Relaxed crystal structures

Na5ScO2F4 (P-3m1), relaxed in r2SCAN:
{"group": "P-3m1", "cell": {"a": 3.192, "c": 16.121}, "sites": [["Sc", "1a", 0, 0, 0], ["O", "2d", "1/3", "2/3", 0.0678], ["Na", "2d", "2/3", "1/3", 0.1665], ["F", "2c", 0, 0, 0.2499], ["Na", "2d", "1/3", "2/3", 0.3333], ["F", "2d", "2/3", "1/3", 0.4166], ["Na", "1b", 0, 0, 0.5]]}

Cs5ScO2I4 (P-1), relaxed in r2SCAN:
{"group": "P-1", "cell": {"a": 5.664, "b": 5.664, "c": 58.962, "alpha": 88.17, "beta": 90.9, "gamma": 119.97}, "sites": [["Sc", "1a", 0, 0, 0], ["Sc", "2i", 0.3346, 0.6647, 0], ["O", "2i", 0.3332, 0.9876, 0.0181], ["O", "2i", -0.0063, 0.3274, 0.0181], ["O", "2i", 0.6726, 0.6667, 0.0178], ["Cs", "2i", 0.6668, 0.9829, 0.054], ["Cs", "2i", 0.0005, 0.6491, 0.0547], ["I", "2i", 0.3337, 0.3019, 0.0964], ["Cs", "2i", 0.667, 0.956, 0.1336], ["I", "2i", 0.0003, 0.6104, 0.1704], ["Cs", "2i", 0.3336, 0.2648, 0.207], ["I", "2i", 0.6669, 0.9191, 0.2437], ["Cs", "2i", 0.0002, 0.5735, 0.2803], ["I", "2i", 0.3335, 0.2279, 0.3169], ["Cs", "2i", 0.6668, 0.8823, 0.3535], ["I", "2i", 0.0001, 0.5367, 0.3902], ["Cs", "2i", 0.3334, 0.1912, 0.4268], ["I", "2i", 0.6667, 0.8456, 0.4634], ["Cs", "1g", 0, 0.5, 0.5]]}

K3ScO2I2 (P-1), relaxed in r2SCAN:
{"group": "P-1", "cell": {"a": 5.456, "b": 5.455, "c": 28.966, "alpha": 86.38, "beta": 91.79, "gamma": 119.98}, "sites": [["Sc", "1a", 0, 0, 0], ["Sc", "2i", 0.3351, 0.6645, 0], ["O", "2i", 0.3332, 0.9812, 0.0382], ["O", "2i", -0.006, 0.3206, 0.0382], ["O", "2i", 0.6725, 0.6597, 0.038], ["K", "2i", 0.6668, 0.9673, 0.1003], ["K", "2i", 0.0007, 0.6333, 0.1011], ["I", "2i", 0.334, 0.2739, 0.1803], ["K", "2i", 0.6672, 0.918, 0.2474], ["I", "2i", 0.0004, 0.5635, 0.3106], ["K", "2i", 0.3336, 0.209, 0.3738], ["I", "2i", 0.6668, 0.8545, 0.4369], ["K", "1g", 0, 0.5, 0.5]]}

Na4ScO2F3 (R-3m), relaxed in r2SCAN:
{"group": "R-3m", "cell": {"a": 3.186, "c": 40.344}, "sites": [["Sc", "3a", 0, 0, 0], ["O", "6c", 0, 0, 0.3062], ["Na", "6c", 0, 0, 0.3999], ["F", "6c", 0, 0, 0.1], ["Na", "6c", 0, 0, 0.2], ["F", "3b", 0, 0, 0.5]]}

K5ScO2F4 (P-3m1), relaxed in r2SCAN:
{"group": "P-3m1", "cell": {"a": 3.407, "c": 19.334}, "sites": [["Sc", "1a", 0, 0, 0], ["O", "2d", "1/3", "2/3", 0.0533], ["K", "2d", "2/3", "1/3", 0.154], ["F", "2c", 0, 0, 0.2404], ["K", "2d", "1/3", "2/3", 0.327], ["F", "2d", "2/3", "1/3", 0.4135], ["K", "1b", 0, 0, 0.5]]}

Na5ScO2F4 (P-3m1), relaxed in r2SCAN:
{"group": "P-3m1", "cell": {"a": 3.192, "c": 32.237}, "sites": [["F", "1a", 0, 0, 0], ["Na", "2d", "1/3", "2/3", 0.0417], ["F", "2d", "2/3", "1/3", 0.0834], ["Na", "2c", 0, 0, 0.1251], ["O", "2d", "1/3", "2/3", 0.1744], ["Sc", "2d", "2/3", "1/3", 0.2083], ["O", "2c", 0, 0, 0.2422], ["Na", "2d", "1/3", "2/3", 0.2915], ["F", "2d", "2/3", "1/3", 0.3333], ["Na", "2c", 0, 0, 0.3749], ["F", "2d", "1/3", "2/3", 0.4166], ["Na", "2d", "2/3", "1/3", 0.4583], ["F", "1b", 0, 0, 0.5]]}

Na4ScO2F3 (P63mc), relaxed in r2SCAN:
{"group": "P6_3mc", "cell": {"a": 3.179, "c": 27.118}, "sites": [["Sc", "2a", 0, 0, 0], ["O", "2b", "1/3", "2/3", 0.0404], ["Na", "2b", "2/3", "1/3", 0.1008], ["F", "2b", "1/3", "2/3", 0.1523], ["Na", "2a", 0, 0, 0.202], ["F", "2b", "2/3", "1/3", 0.2518], ["Na", "2b", "1/3", "2/3", 0.3014], ["F", "2a", 0, 0, 0.3511], ["Na", "2b", "2/3", "1/3", 0.4009], ["O", "2b", "1/3", "2/3", 0.4596]]}

Na4ScO2F3 (C2/m), relaxed in r2SCAN:
{"group": "C2/m", "cell": {"a": 10.957, "b": 3.131, "c": 8.07, "beta": 120.7}, "sites": [["Sc", "2a", 0, 0, 0], ["O", "4i", 0.5815, 0, 0.9143], ["F", "4i", 0.1945, 0, 0.2897], ["F", "2c", 0, 0, 0.5], ["Na", "4i", 0.8086, 0, 0.1901], ["Na", "4i", 0.5999, 0, 0.4051]]}
